Relaxed structures from a DFT study of an adlayer of NH2 on Ru(10-11)

They can include metastable forms and reference structures, such as a clean host or a free molecule. Learned potentials proposed many of the starting structures, and made any amorphous part.

A slab (H22N11Ru56), relaxed in rev-vdW-DF2 with the first 28 atoms held:
89
Lattice="9.7555 0 0 -4.8777 9.4871 0 0 0 22.5" pbc="T T F"
Ru 3.493 0 6
Ru 8.371 1.355 6
Ru 3.493 2.711 6
Ru -1.385 4.066 6
Ru 3.493 5.421 6
Ru -1.385 6.777 6
Ru 3.493 8.132 6
Ru 0.866 0 6.343
Ru 5.743 1.355 6.343
Ru 0.866 2.711 6.343
Ru 5.744 4.066 6.343
Ru 0.866 5.421 6.343
Ru 5.744 6.777 6.343
Ru 0.866 8.132 6.343
Ru 7.241 0 8.058
Ru 2.363 1.355 8.058
Ru 7.241 2.711 8.058
Ru 2.363 4.066 8.058
Ru -2.515 5.421 8.058
Ru 2.363 6.777 8.058
Ru -2.515 8.132 8.058
Ru 4.614 0 8.401
Ru -0.264 1.355 8.401
Ru 4.614 2.711 8.401
Ru -0.264 4.066 8.401
Ru 4.614 5.421 8.401
Ru -0.264 6.777 8.401
Ru 4.614 8.132 8.401
Ru 1.249 0.013 10.125
Ru 1.236 2.729 10.11
Ru 6.111 4.064 10.141
Ru 6.096 6.789 10.117
Ru 6.125 1.364 10.172
Ru 1.239 5.442 10.169
Ru 1.223 8.142 10.161
Ru 3.479 1.363 10.449
Ru 8.392 0.011 10.466
Ru -1.368 2.692 10.462
Ru 3.48 4.09 10.454
Ru -1.398 5.396 10.484
Ru 3.49 6.786 10.512
Ru -1.41 8.12 10.46
Ru 4.968 0.006 12.093
Ru 0.212 1.354 12.124
Ru 4.934 2.687 12.095
Ru 0.157 4.076 12.104
Ru 5.051 5.4 12.121
Ru 0.075 6.76 12.099
Ru 5.059 8.132 12.133
Ru 7.3 1.372 12.53
Ru 2.363 2.863 12.541
Ru 7.231 4.075 12.515
Ru -2.495 6.836 12.52
Ru 2.419 0.099 12.572
Ru 2.357 8.174 12.552
Ru 2.496 5.572 12.794
N 3.927 2.702 13.891
N 5.937 4.79 13.929
N -0.833 9.317 13.934
N 1.03 0.833 13.998
N 7.637 2.746 14.027
N 0.933 3.625 13.973
N -1.026 6.388 13.965
N -3.872 7.546 13.975
N 7.544 0.039 14.057
N 1.853 7.004 14.122
H -0.991 5.389 14.202
H -0.737 8.393 14.344
H -1.184 2.655 14.43
H 3.792 3.631 14.434
H 0.879 6.953 14.442
H 8.466 0.074 14.501
H 3.837 1.918 14.537
H 5.465 4.047 14.452
H 5.338 6.859 14.5
H 0.544 0.135 14.57
H 1.457 1.526 14.621
H 0.447 2.937 14.559
H 1.194 4.411 14.572
H 6.386 5.439 14.582
H -3.426 8.195 14.631
H 4.302 0.503 14.663
H 6.819 0.032 14.785
H 6.953 2.732 14.793
N 3.327 5.057 14.762
H -1.156 6.9 14.854
H 2.478 7.131 14.926
H 4.027 5.757 15.03
H 2.597 5.141 15.483

A slab (H28N14Ru56), relaxed in rev-vdW-DF2 with the first 28 atoms held:
98
Lattice="9.7555 0 0 -4.8777 9.4871 0 0 0 22.5" pbc="T T F"
Ru 3.493 0 6
Ru 8.371 1.355 6
Ru 3.493 2.711 6
Ru -1.385 4.066 6
Ru 3.493 5.421 6
Ru -1.385 6.777 6
Ru 3.493 8.132 6
Ru 0.866 0 6.343
Ru 5.743 1.355 6.343
Ru 0.866 2.711 6.343
Ru 5.744 4.066 6.343
Ru 0.866 5.421 6.343
Ru 5.744 6.777 6.343
Ru 0.866 8.132 6.343
Ru 7.241 0 8.058
Ru 2.363 1.355 8.058
Ru 7.241 2.711 8.058
Ru 2.363 4.066 8.058
Ru -2.515 5.421 8.058
Ru 2.363 6.777 8.058
Ru -2.515 8.132 8.058
Ru 4.614 0 8.401
Ru -0.264 1.355 8.401
Ru 4.614 2.711 8.401
Ru -0.264 4.066 8.401
Ru 4.614 5.421 8.401
Ru -0.264 6.777 8.401
Ru 4.614 8.132 8.401
Ru 1.24 0.006 10.147
Ru 6.118 1.361 10.147
Ru 1.241 2.717 10.147
Ru 6.118 4.072 10.147
Ru 1.241 5.427 10.147
Ru 6.118 6.782 10.147
Ru 1.24 8.138 10.147
Ru 8.423 0.009 10.463
Ru 3.546 1.364 10.463
Ru -1.332 2.719 10.463
Ru 3.546 4.074 10.463
Ru -1.332 5.43 10.463
Ru 3.546 6.785 10.463
Ru -1.332 8.14 10.463
Ru 4.98 0.024 12.241
Ru 0.102 1.38 12.241
Ru 4.98 2.735 12.241
Ru 0.102 4.09 12.241
Ru 4.98 5.446 12.241
Ru 0.102 6.801 12.241
Ru 4.98 8.156 12.241
Ru 7.271 1.353 12.438
Ru 2.393 2.709 12.437
Ru 7.271 4.064 12.438
Ru 2.393 5.419 12.438
Ru -2.484 6.775 12.438
Ru 2.393 8.13 12.437
Ru -2.485 9.485 12.438
N 7.482 -0.001 13.904
N 2.605 1.355 13.904
N 7.483 2.71 13.905
N 2.605 4.065 13.904
N -2.273 5.421 13.904
N 2.605 6.776 13.904
N -2.273 8.131 13.905
N 5.037 0.112 14.349
H 3.53 1.271 14.311
N 0.159 1.467 14.349
H -1.347 2.625 14.311
H 3.531 3.978 14.311
N 0.16 4.178 14.35
H -1.347 5.336 14.311
N 5.037 5.533 14.348
H 3.53 6.692 14.312
N 0.159 6.888 14.35
H -1.347 8.045 14.311
H 3.53 9.4 14.311
N 5.037 2.823 14.351
N 5.037 8.244 14.351
H 5.33 1.075 14.603
H 1.812 1.275 14.576
H 0.451 2.43 14.603
H 6.691 2.63 14.577
H 5.33 3.785 14.604
H 1.813 3.985 14.577
H 0.453 5.14 14.604
H 6.69 5.341 14.576
H 5.329 6.496 14.603
H 1.813 6.696 14.577
H 0.451 7.851 14.604
H -3.064 8.051 14.577
H -4.425 9.206 14.605
H 1.812 9.406 14.576
H 9.084 1.271 14.913
H 4.208 2.626 14.916
H -0.67 3.982 14.915
H 4.206 5.337 14.912
H -0.67 6.691 14.915
H 4.208 8.048 14.916
H -0.672 9.404 14.913

A slab (H28N14Ru56), relaxed in rev-vdW-DF2 with the first 28 atoms held:
98
Lattice="9.7555 0 0 -4.8777 9.4871 0 0 0 22.5" pbc="T T F"
Ru 3.493 0 6
Ru 8.371 1.355 6
Ru 3.493 2.711 6
Ru -1.385 4.066 6
Ru 3.493 5.421 6
Ru -1.385 6.777 6
Ru 3.493 8.132 6
Ru 0.866 0 6.343
Ru 5.743 1.355 6.343
Ru 0.866 2.711 6.343
Ru 5.744 4.066 6.343
Ru 0.866 5.421 6.343
Ru 5.744 6.777 6.343
Ru 0.866 8.132 6.343
Ru 7.241 0 8.058
Ru 2.363 1.355 8.058
Ru 7.241 2.711 8.058
Ru 2.363 4.066 8.058
Ru -2.515 5.421 8.058
Ru 2.363 6.777 8.058
Ru -2.515 8.132 8.058
Ru 4.614 0 8.401
Ru -0.264 1.355 8.401
Ru 4.614 2.711 8.401
Ru -0.264 4.066 8.401
Ru 4.614 5.421 8.401
Ru -0.264 6.777 8.401
Ru 4.614 8.132 8.401
Ru 1.241 0.006 10.147
Ru 6.118 1.361 10.147
Ru 1.241 2.717 10.147
Ru 6.119 4.072 10.147
Ru 1.241 5.427 10.147
Ru 6.118 6.783 10.147
Ru 1.241 8.138 10.147
Ru 8.424 0.009 10.463
Ru 3.546 1.364 10.463
Ru -1.332 2.72 10.463
Ru 3.546 4.075 10.463
Ru -1.332 5.43 10.463
Ru 3.546 6.786 10.463
Ru -1.332 8.141 10.463
Ru 4.98 0.025 12.242
Ru 0.102 1.38 12.241
Ru 4.98 2.736 12.241
Ru 0.102 4.091 12.241
Ru 4.98 5.446 12.241
Ru 0.103 6.801 12.24
Ru 4.98 8.157 12.242
Ru 7.272 1.353 12.438
Ru 2.394 2.71 12.437
Ru 7.271 4.064 12.437
Ru 2.394 5.418 12.437
Ru -2.484 6.776 12.437
Ru 2.394 8.131 12.437
Ru -2.484 9.485 12.437
N 7.482 0 13.905
N 2.606 1.356 13.903
N 7.483 2.711 13.905
N 2.603 4.066 13.906
N -2.272 5.422 13.903
N 2.607 6.776 13.902
N -2.273 8.132 13.904
H 3.532 1.268 14.307
H -1.347 2.624 14.311
N 5.037 2.824 14.349
H 3.527 3.98 14.315
N 0.158 4.179 14.349
H -1.345 5.336 14.308
N 5.039 5.534 14.35
H 3.534 6.69 14.306
N 0.162 6.889 14.349
H -1.347 8.047 14.311
N 5.037 8.245 14.349
H 3.529 9.402 14.314
N 5.037 0.113 14.35
N 0.161 1.469 14.35
H 5.329 1.075 14.604
H 1.814 1.276 14.576
H 0.452 2.432 14.603
H 6.69 2.63 14.576
H 5.33 3.786 14.605
H 1.808 3.985 14.575
H 0.452 5.141 14.604
H 6.691 5.341 14.575
H 5.33 6.497 14.604
H 1.815 6.696 14.574
H 0.453 7.852 14.604
H -3.067 8.052 14.575
H -4.424 9.207 14.605
H 1.811 9.408 14.576
H 9.087 1.271 14.915
H 4.207 2.626 14.914
H -0.672 3.98 14.913
H 4.209 5.336 14.915
H -0.668 6.694 14.915
H 4.208 8.048 14.915
H -0.671 9.402 14.915

A slab (H28N14Ru56), relaxed in rev-vdW-DF2 with the first 28 atoms held:
98
Lattice="9.7555 0 0 -4.8777 9.4871 0 0 0 22.5" pbc="T T F"
Ru 3.493 0 6
Ru 8.371 1.355 6
Ru 3.493 2.711 6
Ru -1.385 4.066 6
Ru 3.493 5.421 6
Ru -1.385 6.777 6
Ru 3.493 8.132 6
Ru 0.866 0 6.343
Ru 5.743 1.355 6.343
Ru 0.866 2.711 6.343
Ru 5.744 4.066 6.343
Ru 0.866 5.421 6.343
Ru 5.744 6.777 6.343
Ru 0.866 8.132 6.343
Ru 7.241 0 8.058
Ru 2.363 1.355 8.058
Ru 7.241 2.711 8.058
Ru 2.363 4.066 8.058
Ru -2.515 5.421 8.058
Ru 2.363 6.777 8.058
Ru -2.515 8.132 8.058
Ru 4.614 0 8.401
Ru -0.264 1.355 8.401
Ru 4.614 2.711 8.401
Ru -0.264 4.066 8.401
Ru 4.614 5.421 8.401
Ru -0.264 6.777 8.401
Ru 4.614 8.132 8.401
Ru 6.124 1.341 10.127
Ru 1.243 2.718 10.109
Ru 6.117 4.063 10.123
Ru 6.086 6.789 10.094
Ru 1.208 8.142 10.108
Ru -3.638 9.477 10.067
Ru 1.228 5.441 10.15
Ru -1.405 8.118 10.45
Ru 8.368 0.01 10.478
Ru 3.503 1.372 10.486
Ru -1.389 2.72 10.503
Ru 3.489 4.071 10.508
Ru -1.403 5.411 10.499
Ru 3.461 6.77 10.474
Ru 0.2 1.381 12.049
Ru 5.073 2.732 12.06
Ru 0.206 4.074 12.077
Ru 5.051 5.415 12.091
Ru 5.042 0.052 12.284
Ru 0.141 6.773 12.309
Ru 4.994 8.163 12.29
Ru -2.541 9.401 12.435
Ru -2.588 6.722 12.471
Ru 2.324 8.062 12.461
Ru 2.47 2.629 12.635
Ru 7.421 1.27 12.655
Ru 7.349 3.951 12.656
Ru 2.452 5.322 12.672
N 0.94 1.97 13.822
N 3.704 0.043 13.862
N 6.01 0.67 13.943
N 5.778 3.342 13.851
N 0.943 4.634 13.92
N -1.195 6.595 13.891
N 3.712 8.071 13.88
N 5.892 6.042 13.953
N 1.192 7.42 14.002
N -3.69 8.804 13.975
H 0.389 2.705 14.26
H 5.291 4.125 14.289
H 3.668 0.988 14.351
H 0.492 5.384 14.449
H -1.365 5.677 14.397
H 3.729 8.966 14.424
H 1.259 1.318 14.539
H 5.425 1.319 14.481
H 5.385 6.762 14.468
H 3.592 7.21 14.463
H -4.323 9.41 14.512
N 3.273 2.542 14.634
H 6.112 2.713 14.583
H 1.399 3.983 14.567
H 6.434 5.463 14.609
H 1.72 6.792 14.629
H -1.125 7.317 14.616
H -3.279 8.114 14.611
H 0.611 8.052 14.56
H -1.183 8.801 14.584
H 1.476 9.435 14.58
N 8.307 1.165 14.655
N -1.723 4.157 14.684
N 3.185 5.565 14.684
H 4.175 5.379 14.846
H -0.966 2.028 14.889
H 3.856 3.338 14.879
H -0.755 3.932 14.914
H 7.566 1.133 15.37
H 2.538 2.524 15.353
H 7.462 3.671 15.381
H 2.688 4.999 15.38
